Relaxed point defects in Au2Al (I4/mmm)

Each is one defect in a periodic cell, named by the atoms that it adds and removes. Nearby atoms may have rearranged, and its site needn't be the most stable one. Unless it was free, the lattice is the bulk crystal's, which may come from another functional.

One Au vacancy (Al16Au31), relaxed in r2SCAN:
47
Lattice="6.6723 6.6723 0 -6.6723 6.6723 0 0 -6.6723 8.8294" pbc="T T T"
Al 0 3.319 0.033
Al -3.354 6.672 0.033
Al 3.354 6.672 0.033
Al 0 10.026 0.033
Al -3.336 3.336 0.217
Al 3.336 3.336 0.217
Au -1.556 5.116 1.371
Au 1.556 5.116 1.371
Au -1.556 8.229 1.371
Au 1.556 8.229 1.371
Au -1.496 1.496 1.472
Au 1.496 1.496 1.472
Au -5.176 5.176 1.472
Au 5.176 5.176 1.472
Au -3.336 3.336 2.844
Au 3.336 3.336 2.844
Au 0 3.3 3.057
Au -3.372 6.672 3.057
Au 3.372 6.672 3.057
Au 0 10.044 3.057
Au 0 6.672 3.24
Al -1.612 -1.612 4.351
Al 1.612 -1.612 4.351
Al -1.612 1.612 4.351
Al 1.612 1.612 4.351
Al -4.995 1.678 4.39
Al 4.995 1.678 4.39
Al -1.678 4.995 4.39
Al 1.678 4.995 4.39
Au 0 0 5.617
Au -3.336 3.336 5.599
Au 3.336 3.336 5.599
Au 0 -3.431 5.821
Au -3.431 0 5.821
Au 3.431 0 5.821
Au 0 3.431 5.821
Au 0 6.672 6.028
Au -1.723 -1.723 7.415
Au 1.723 -1.723 7.415
Au -1.723 1.723 7.415
Au 1.723 1.723 7.415
Au -4.862 1.81 7.536
Au 4.862 1.81 7.536
Au -1.81 4.862 7.536
Au 1.81 4.862 7.536
Al 0 0 8.566
Al 0 6.672 8.657

One Al vacancy (Al15Au32), relaxed in r2SCAN:
47
Lattice="6.6723 6.6723 0 -6.6723 6.6723 0 0 -6.6723 8.8294" pbc="T T T"
Al -3.336 3.336 0
Al 0 3.256 0
Al 3.336 3.336 0
Al -3.416 6.672 0
Al 0 6.672 0
Al 3.416 6.672 0
Al 0 10.088 0
Au -1.626 1.626 1.373
Au 1.626 1.626 1.373
Au -5.046 5.046 1.373
Au -1.675 4.997 1.371
Au 1.675 4.997 1.371
Au 5.046 5.046 1.373
Au -1.675 8.347 1.371
Au 1.675 8.347 1.371
Au -3.336 3.336 3.033
Au 0 3.32 3.034
Au 3.336 3.336 3.033
Au -3.353 6.672 3.034
Au 0 6.672 2.978
Au 3.353 6.672 3.034
Au 0 10.025 3.034
Au 0 0 3.095
Al -1.665 -1.665 4.44
Al 1.665 -1.665 4.44
Al -1.665 1.665 4.44
Al 1.665 1.665 4.44
Al -1.665 5.007 4.39
Al 1.665 5.007 4.39
Al -1.665 8.338 4.39
Al 1.665 8.338 4.39
Au 0 6.672 5.734
Au 0 -3.353 5.795
Au -3.353 0 5.795
Au 3.353 0 5.795
Au -3.336 3.336 5.796
Au 3.336 3.336 5.796
Au 0 3.353 5.795
Au 0 0 5.852
Au -1.675 -1.675 7.458
Au 1.675 -1.675 7.458
Au -5.046 1.626 7.457
Au 5.046 1.626 7.457
Au -1.675 1.675 7.458
Au 1.675 1.675 7.458
Au -1.626 5.046 7.457
Au 1.626 5.046 7.457
